Relaxed surfaces of MnCdNi2Sb2 (I-42d)

Miller indices refer to the conventional cell with roughly a = 6.0 Å, c = 12.0 Å. A slab's termination, or an adsorbate's site, needn't be the most stable one. Unless it was free, the lattice is the bulk crystal's, which may come from another functional.

A (101) slab (8 Cd, 8 Mn, 16 Ni and 16 Sb atoms, net moment 33.9 μB), relaxed in r2SCAN:
48
Lattice="6.0268 0 0 0 13.5153 0 0 0 25.1689" pbc="T T F"
Ni 1.371 10.144 7.558
Cd 0.931 12.876 7.554
Cd 3.009 8.029 7.766
Sb 5.991 8.091 7.872
Sb 3.117 1.318 8.036
Ni 1.353 6.119 8.717
Ni 4.502 12.851 8.708
Sb 5.986 4.061 9.149
Mn 2.971 4.015 9.189
Sb 3.037 10.868 9.227
Mn 5.938 10.772 9.319
Ni 1.508 2.043 9.852
Ni 4.518 8.771 9.905
Sb 2.964 6.715 10.534
Mn 2.969 0.023 10.586
Sb 5.998 0.052 10.559
Mn 5.947 6.754 10.569
Ni 4.463 4.757 11.166
Ni 1.464 11.539 11.205
Sb 2.963 2.701 11.896
Cd 5.999 2.77 11.867
Sb 5.984 9.437 11.924
Cd 2.956 9.473 11.903
Ni 4.434 0.733 12.602
Ni 1.421 7.427 12.567
Sb 2.971 12.238 13.244
Cd 2.986 5.389 13.302
Sb 5.976 5.458 13.273
Cd 5.97 12.201 13.266
Ni 1.45 3.403 14.002
Ni 4.477 10.136 13.963
Mn 2.934 1.406 14.6
Sb 5.978 1.445 14.635
Sb 2.985 8.107 14.61
Mn 5.982 8.137 14.583
Ni 4.521 6.116 15.317
Ni 1.505 12.904 15.264
Sb 0.023 10.806 15.941
Mn 2.925 10.903 15.85
Sb 2.972 4.099 16.02
Mn 5.985 4.144 15.98
Ni 4.366 2.04 16.452
Ni 1.488 8.824 16.461
Sb 0.103 6.841 17.133
Sb 2.977 0.068 17.297
Cd 6.023 0.13 17.403
Cd 3.945 8.799 17.615
Ni 4.385 11.531 17.611

A (101) slab (4 Cd, 4 Mn, 8 Ni and 8 Sb atoms, net moment 16.9 μB), relaxed in r2SCAN with the first 9 atoms held:
24
Lattice="6.0268 0 0 -3.0134 6.7576 0 0 0 24.4946" pbc="T T F"
Sb 3.013 6.751 10.548
Mn 3.013 0.019 10.562
Ni -1.507 4.776 11.186
Cd 0 2.726 11.91
Sb 3.013 2.7 11.897
Ni 4.465 0.701 12.584
Cd 3.013 5.433 13.259
Sb 0 5.46 13.272
Ni 1.507 3.383 13.983
Ni 4.475 3.203 7.53
Cd 0.102 1.165 7.722
Sb 3.012 1.287 7.882
Ni 1.437 6.125 8.704
Sb 0.024 4.113 9.176
Mn 2.986 4.052 9.251
Ni 1.54 2.041 9.888
Sb 0.016 1.377 14.59
Mn 3.009 1.406 14.584
Ni -1.447 6.118 15.296
Sb 3.069 4.082 15.965
Mn 0.066 4.159 16.018
Ni 4.543 2.112 16.441
Sb 3.215 0.087 17.137
Cd 0.713 1.405 17.583

A (110) slab (6 Cd, 6 Mn, 12 Ni and 12 Sb atoms, net moment 25.2 μB), relaxed in r2SCAN:
36
Lattice="7.3991 0 0 -2.49 6.9675 0 0 0 25.1123" pbc="T T F"
Cd 1.252 6.928 7.052
Sb 1.235 1.781 7.182
Sb 3.734 5.158 7.189
Ni 3.616 2.656 7.419
Mn 6.105 3.506 7.384
Ni -1.281 6.1 7.362
Ni 0.028 2.655 9.318
Cd 7.373 0.036 9.376
Sb 4.887 1.714 9.356
Mn 2.442 3.486 9.389
Sb 0.036 5.237 9.356
Ni 2.44 6.05 9.375
Sb 1.264 1.727 11.503
Ni 3.683 2.57 11.471
Cd -1.243 3.487 11.471
Sb 3.66 5.238 11.499
Ni -1.23 6.13 11.531
Mn 1.218 6.959 11.474
Sb 4.963 1.727 13.609
Ni -0.016 2.57 13.641
Cd 2.456 3.487 13.641
Sb -0.039 5.238 13.613
Ni 2.47 6.13 13.581
Mn -2.481 6.959 13.638
Cd 3.673 0.036 15.737
Mn 6.142 3.486 15.724
Ni -1.259 6.05 15.737
Sb 1.188 1.714 15.756
Ni 3.727 2.655 15.795
Sb 3.735 5.237 15.756
Ni -0.084 2.656 17.693
Mn 2.406 3.506 17.728
Ni 2.419 6.1 17.751
Sb 4.934 1.781 17.931
Sb 0.034 5.158 17.923
Cd -2.447 6.928 18.06

A (112) slab (6 Cd, 6 Mn, 12 Ni and 12 Sb atoms, net moment 24 μB), relaxed in r2SCAN with the first 12 atoms held:
36
Lattice="7.3991 0 0 0 8.5232 0 0 0 23.1063" pbc="T T F"
Sb 0.042 0 10.708
Sb 3.741 2.131 10.708
Sb 7.393 4.262 10.674
Sb 3.693 6.392 10.674
Ni 4.976 4.222 11.53
Ni 1.276 6.432 11.53
Ni 4.931 0.039 11.594
Ni 1.231 2.092 11.594
Mn 2.49 0 12.433
Mn 6.19 2.131 12.433
Cd 2.49 4.262 12.433
Cd 6.19 6.392 12.433
Sb 6.162 2.205 7.266
Sb 2.463 8.449 7.266
Sb 2.492 4.314 7.371
Sb 6.192 6.34 7.371
Ni 3.739 2.196 8.084
Ni 0.008 4.292 8.132
Ni 3.707 6.362 8.132
Ni 0.039 8.458 8.084
Cd 4.953 0.032 8.896
Cd 1.254 2.099 8.896
Mn 4.954 4.255 8.951
Mn 1.255 6.399 8.951
Sb 4.956 0.027 14.207
Sb 1.256 2.104 14.207
Sb 4.957 4.228 14.301
Sb 1.258 6.426 14.301
Ni 6.21 2.134 14.915
Ni 2.51 8.52 14.915
Ni 2.482 4.291 14.988
Ni 6.181 6.363 14.988
Mn 0.053 4.235 15.569
Mn 3.753 6.419 15.569
Cd 0.014 0.04 16.061
Cd 3.714 2.091 16.061

A (103) slab (16 Cd, 16 Mn, 32 Ni and 32 Sb atoms, net moment 67.4 μB), relaxed in r2SCAN:
96
Lattice="6.0268 0 0 0 21.7542 0 0 0 27.7857" pbc="T T F"
Ni 4.609 10.107 7.376
Sb 5.863 1.103 7.598
Sb 3.038 11.993 7.564
Mn 0.035 11.929 7.783
Mn 2.64 0.735 8.002
Ni 1.385 2.961 8.288
Cd 3.045 5.094 8.283
Ni 4.505 13.919 8.253
Cd 0.141 16.051 8.275
Sb 5.992 5.036 8.498
Sb 3.095 15.989 8.519
Cd 0.148 20.205 9
Ni 1.373 7.051 9.054
Cd 2.972 9.17 9.106
Ni 4.521 18.01 9.077
Sb 0.01 9.197 9.181
Sb 3.074 20.036 9.295
Ni 1.593 11.41 9.642
Ni 4.524 0.482 9.684
Sb 0.074 13.512 10.139
Mn 5.971 2.526 10.199
Sb 3.006 2.585 10.157
Mn 3.045 13.444 10.151
Ni 4.536 4.647 10.593
Ni 1.61 15.559 10.587
Sb 3.004 6.741 10.969
Mn 5.974 6.695 11.004
Sb 0.06 17.645 10.992
Mn 3.041 17.614 11.022
Ni 4.5 8.787 11.344
Ni 1.5 19.676 11.401
Cd 0.018 10.902 11.687
Cd 3.021 0.031 11.782
Sb 6.022 0.022 11.839
Sb 3.034 10.922 11.784
Ni 4.502 12.995 12.232
Ni 1.439 2.106 12.277
Sb 6.003 4.18 12.642
Sb 3.053 15.073 12.634
Cd 2.969 4.229 12.673
Cd 0.018 15.124 12.65
Ni 1.488 6.384 13.021
Ni 4.557 17.263 13.043
Mn 3 8.433 13.426
Sb 6.005 8.417 13.417
Mn 0.013 19.313 13.485
Sb 3.023 19.282 13.47
Ni 1.542 10.509 13.851
Ni 4.555 21.372 13.935
Sb 0.009 12.598 14.316
Mn 3.027 12.568 14.301
Sb 2.991 1.71 14.369
Mn 6.014 1.693 14.359
Ni 1.544 14.617 14.742
Ni 4.502 3.743 14.764
Sb 2.989 5.946 15.144
Cd 5.983 5.898 15.112
Cd 3.031 16.757 15.136
Sb 0.039 16.808 15.152
Ni 4.452 8.021 15.509
Ni 1.488 18.886 15.553
Sb 3.009 10.104 15.947
Cd 0.008 10.096 16.003
Sb 0.021 20.958 16.002
Cd 3.031 20.979 16.099
Ni 1.487 1.34 16.442
Ni 4.514 12.205 16.384
Mn 2.96 3.431 16.781
Sb 6.018 3.386 16.816
Sb 3.074 14.236 16.793
Mn 0.027 14.266 16.764
Ni 1.522 5.48 17.193
Ni 4.623 16.322 17.199
Sb 6.019 7.542 17.629
Mn 2.957 7.6 17.586
Mn 0.032 18.437 17.635
Sb 3.087 18.369 17.646
Ni 1.51 9.645 18.101
Ni 4.607 20.471 18.144
Sb 0.06 11.845 18.49
Sb 3.023 0.929 18.604
Cd 5.986 0.956 18.68
Ni 4.386 3.075 18.732
Ni 1.507 13.871 18.709
Cd 3.162 11.676 18.786
Sb 2.979 5.09 19.288
Sb 0.081 15.891 19.267
Cd 0.032 5.032 19.502
Ni 4.398 7.166 19.498
Cd 3.155 15.83 19.51
Ni 1.491 17.962 19.533
Mn 5.653 9.391 19.784
Mn 3.048 19.952 20.003
Sb 2.85 9.024 20.188
Sb 0.025 19.887 20.222
Ni 1.595 0.02 20.41

A (102) slab (10 Cd, 10 Mn, 20 Ni and 20 Sb atoms, net moment 42.3 μB), relaxed in r2SCAN:
60
Lattice="6.0268 0 0 0 17.0772 0 0 0 22.9969" pbc="T T F"
Cd 3.087 2.116 7.065
Sb 0.027 6.393 7.105
Sb 0.028 10.697 7.146
Cd 3.09 14.975 7.055
Sb 0.04 2.086 7.225
Sb 0.043 14.938 7.263
Ni 1.478 4.266 7.36
Mn 2.932 6.371 7.365
Ni 1.456 8.53 7.376
Mn 2.919 10.675 7.391
Ni 1.429 12.802 7.411
Ni 1.436 17.062 7.419
Sb 3.008 8.517 9.336
Ni 4.55 10.738 9.297
Sb 3.05 12.846 9.327
Sb 3.046 0.013 9.386
Ni 4.531 2.085 9.416
Sb 3.018 4.241 9.381
Cd 5.985 4.287 9.378
Ni 4.461 6.394 9.366
Cd 5.964 8.543 9.388
Mn 0.002 12.806 9.377
Ni 4.587 14.956 9.384
Mn 0.004 17.069 9.394
Ni 1.528 0.048 11.48
Sb 0.015 2.119 11.474
Mn 3.021 2.14 11.508
Ni 1.572 4.277 11.498
Sb 0.015 6.435 11.523
Mn 3.021 6.414 11.489
Ni 1.528 8.506 11.517
Sb 0.019 10.711 11.515
Cd 3.03 10.686 11.465
Ni 1.48 12.816 11.498
Sb 0.019 14.92 11.482
Cd 3.03 14.945 11.532
Cd 5.964 0.011 13.609
Ni 4.461 2.16 13.631
Sb 3.018 4.313 13.616
Cd 5.985 4.267 13.619
Ni 4.531 6.469 13.581
Sb 3.046 8.541 13.611
Mn 0.004 8.562 13.603
Ni 4.587 10.675 13.613
Mn 0.002 12.825 13.62
Sb 3.008 0.037 13.661
Sb 3.05 12.786 13.67
Ni 4.55 14.893 13.7
Ni 1.456 0.024 15.621
Mn 2.932 2.183 15.632
Ni 1.478 4.288 15.637
Ni 1.436 8.57 15.578
Ni 1.429 12.829 15.585
Mn 2.919 14.957 15.606
Sb 0.043 10.693 15.734
Sb 0.04 6.468 15.772
Sb 0.027 2.161 15.892
Cd 3.087 6.438 15.932
Cd 3.09 10.657 15.942
Sb 0.028 14.934 15.851

A (111) slab (12 Cd, 12 Mn, 24 Ni and 24 Sb atoms, net moment 50.4 μB), relaxed in r2SCAN with the first 28 atoms held:
72
Lattice="8.5232 0 0 -4.2616 12.8258 0 0 0 26.4482" pbc="T T F"
Sb 2.131 4.969 11.209
Sb 6.392 5.025 11.229
Mn 0 11.41 11.219
Cd 4.262 11.41 11.219
Ni 4.301 6.436 11.685
Ni -0.039 6.41 11.759
Sb 4.262 1.409 12.214
Sb 0 1.464 12.234
Mn -2.131 7.849 12.224
Cd 2.131 7.849 12.224
Ni 2.092 2.876 12.69
Ni 6.432 2.85 12.763
Mn 0 4.289 13.229
Cd 4.262 4.289 13.229
Sb -2.131 10.674 13.219
Sb 2.131 10.729 13.239
Ni 0.039 12.141 13.695
Ni 4.222 12.115 13.768
Cd 2.131 0.728 14.234
Mn 6.392 0.728 14.234
Sb 0 7.114 14.224
Sb 4.262 7.169 14.244
Ni -2.17 8.581 14.699
Ni 2.17 8.555 14.773
Sb 2.131 3.609 15.248
Sb 6.392 3.553 15.229
Cd 0 9.994 15.239
Mn 4.262 9.994 15.239
Sb -2.161 6.526 7.292
Sb 2.158 6.528 7.313
Ni 4.25 7.724 7.905
Ni 0.027 7.782 7.871
Cd -2.118 9.416 8.081
Sb 0.078 2.815 8.247
Sb 4.225 2.874 8.337
Mn 2.131 9.194 8.38
Ni 2.181 4.279 8.726
Ni 6.322 4.307 8.687
Cd -0.01 5.6 9.213
Mn 4.26 5.662 9.233
Sb 2.077 12.037 9.162
Sb -2.076 12.133 9.232
Ni 0.067 0.707 9.683
Ni 4.247 0.69 9.726
Mn 2.134 2.134 10.195
Cd 6.43 2.11 10.164
Sb 4.312 8.556 10.24
Sb -0.04 8.585 10.255
Ni 2.079 9.997 10.737
Ni -2.089 9.981 10.785
Ni 0.039 5 15.696
Ni 4.216 5.007 15.76
Mn 2.128 6.401 16.196
Cd 6.392 6.376 16.211
Sb 8.496 0.058 16.302
Sb 4.281 0.102 16.395
Ni 6.377 1.452 16.628
Ni 2.15 1.452 16.689
Mn 4.262 2.913 17.143
Sb 2.153 9.274 17.302
Sb -2.155 9.3 17.362
Cd -0.011 2.879 17.48
Ni 4.277 10.683 17.626
Ni -0.032 10.659 17.709
Mn -2.15 12.068 17.927
Sb 0.03 5.649 18.325
Sb 4.228 5.559 18.301
Cd 2.149 12.135 18.336
Ni 2.124 7.038 18.519
Ni -2.097 7.067 18.627
Mn 0.023 8.386 18.881
Cd 4.249 8.41 19.227

A (213) slab (10 Cd, 10 Mn, 20 Ni and 20 Sb atoms, net moment 41.6 μB), relaxed in r2SCAN with the first 22 atoms held:
60
Lattice="7.3991 0 0 2.4545 13.251 0 0 0 25.5677" pbc="T T F"
Ni 8.63 8.63 10.836
Mn 2.49 6.392 11.095
Sb 3.693 13.022 11.079
Ni 4.976 10.703 11.334
Sb 4.986 1.818 11.672
Mn 6.19 8.447 11.655
Ni 8.675 12.834 11.915
Sb 1.287 3.873 12.232
Cd 2.49 10.503 12.216
Ni 2.476 1.622 12.537
Sb 4.938 5.938 12.759
Cd 6.19 12.559 12.776
Ni 6.176 3.603 13.076
Mn 7.435 1.364 13.336
Sb 8.638 7.994 13.32
Ni 2.521 5.675 13.575
Mn 3.735 3.42 13.896
Sb 4.986 10.041 13.912
Ni 6.221 7.807 14.156
Cd 7.435 5.476 14.456
Sb 8.686 12.097 14.473
Ni 2.476 9.846 14.778
Cd 6.005 9.902 6.887
Sb 2.454 11.946 7.264
Ni 3.595 9.848 7.745
Sb 3.744 0.591 7.834
Ni 7.468 11.7 8.132
Cd 8.503 9.226 8.172
Sb 7.417 2.678 8.33
Ni 1.253 0.444 8.591
Sb 3.708 4.847 8.922
Mn 4.924 11.509 8.942
Ni 4.985 2.445 9.099
Mn 6.218 0.246 9.416
Sb 7.42 6.849 9.488
Ni 1.286 4.63 9.697
Cd 2.507 2.324 9.937
Sb 3.762 8.845 9.989
Ni 4.95 6.63 10.28
Cd 6.192 4.309 10.489
Sb 7.407 10.94 10.537
Cd 3.709 7.572 14.939
Sb 2.493 0.855 15.033
Ni 6.189 11.823 15.297
Mn 7.465 9.615 15.528
Sb 6.191 2.871 15.617
Ni 7.458 0.649 15.726
Sb 2.501 4.924 16.226
Mn 3.778 11.6 16.2
Ni 3.756 2.718 16.278
Ni 7.4 4.848 16.911
Sb 6.156 7.156 16.874
Cd 5.021 0.355 16.962
Cd 1.259 2.403 17.335
Sb 2.593 9.218 17.331
Mn 4.994 4.656 17.435
Ni 3.691 6.852 17.353
Sb 6.162 11.099 17.732
Ni 7.539 9.01 17.825
Mn 1.301 6.804 17.91

A (211) slab (16 Cd, 16 Mn, 32 Ni and 32 Sb atoms, net moment 66.9 μB), relaxed in r2SCAN with the first 38 atoms held:
96
Lattice="11.2868 0 0 -0.0465 14.7981 0 0 0 24.9031" pbc="T T F"
Ni 8.066 3.721 10.503
Ni 8.043 11.12 10.503
Cd 3.218 2.465 10.783
Sb 8.866 6.14 10.79
Cd 3.195 9.864 10.783
Sb 8.842 13.539 10.79
Ni 4.061 4.953 11.088
Ni 4.038 12.352 11.088
Mn 10.471 3.697 11.441
Sb 4.831 7.373 11.447
Mn 10.447 11.096 11.441
Sb 4.808 14.772 11.447
Ni 11.255 6.14 11.721
Ni 11.231 13.539 11.721
Sb 0.789 1.254 12.092
Mn 6.436 4.929 12.099
Sb 0.766 8.653 12.092
Mn 6.413 12.328 12.099
Ni 7.191 7.373 12.452
Ni 7.168 14.772 12.452
Sb 8.041 2.486 12.75
Sb 8.018 9.885 12.75
Cd 2.402 6.162 12.756
Cd 2.379 13.561 12.756
Ni 3.239 1.251 13.133
Ni 3.216 8.65 13.133
Sb 4.038 3.671 13.42
Cd 9.654 7.394 13.414
Sb 4.015 11.07 13.42
Cd 9.631 14.793 13.414
Ni 10.521 2.484 13.719
Ni 10.498 9.883 13.719
Mn 5.643 1.227 14.072
Sb 0.004 4.903 14.078
Mn 5.62 8.626 14.072
Sb -0.019 12.302 14.078
Ni 6.427 3.671 14.352
Ni 6.404 11.07 14.352
Cd 2.397 11.396 7.178
Cd 3.078 3.981 7.326
Ni 5.551 5.088 7.469
Sb 6.488 7.381 7.488
Cd 10.322 12.678 7.826
Sb 6.469 14.453 7.814
Cd 8.181 4.939 8.066
Ni 1.805 6.244 8.07
Sb 2.357 8.654 8.144
Ni 1.553 13.632 8.087
Sb 2.398 1.19 8.156
Ni 8.811 7.485 8.645
Ni 8.841 14.78 8.609
Sb 9.703 2.448 8.803
Mn 3.978 13.546 8.768
Mn 4.064 6.301 8.886
Sb 9.692 9.881 8.861
Ni 4.827 1.128 9.106
Ni 4.803 8.66 9.058
Sb 5.659 11.276 9.427
Mn -0.001 0.089 9.505
Sb 5.647 3.704 9.493
Mn -0.007 7.443 9.454
Ni 0.75 2.465 9.82
Ni 0.742 9.847 9.852
Cd 7.254 1.28 10.117
Sb 1.521 4.905 10.101
Cd 7.148 8.712 10.134
Sb 1.531 12.304 10.167
Mn 1.622 2.494 14.671
Sb 7.198 6.085 14.733
Mn 1.623 9.895 14.659
Sb 7.166 13.454 14.685
Ni 2.405 4.9 15.039
Ni 2.373 12.304 15.05
Sb 3.244 0.033 15.438
Sb 3.261 7.417 15.433
Cd 8.888 3.737 15.515
Ni 9.711 6.244 15.639
Ni 9.648 13.532 15.623
Cd 8.814 10.98 15.718
Sb 10.534 1.13 16.148
Sb 10.627 8.599 16.096
Ni 5.617 14.785 16.145
Ni 5.664 7.41 16.16
Cd 4.767 4.798 16.34
Cd 4.72 12.25 16.347
Mn 0.866 6.197 16.534
Mn 0.792 13.571 16.554
Sb 6.366 2.344 16.717
Mn 8.101 7.906 16.692
Sb 6.228 9.824 16.696
Ni 1.61 1.327 16.785
Ni 1.668 8.736 16.787
Mn 7.967 14.748 17.002
Sb 2.112 3.738 17.274
Sb 2.082 11.142 17.278
Ni 8.705 2.135 17.482
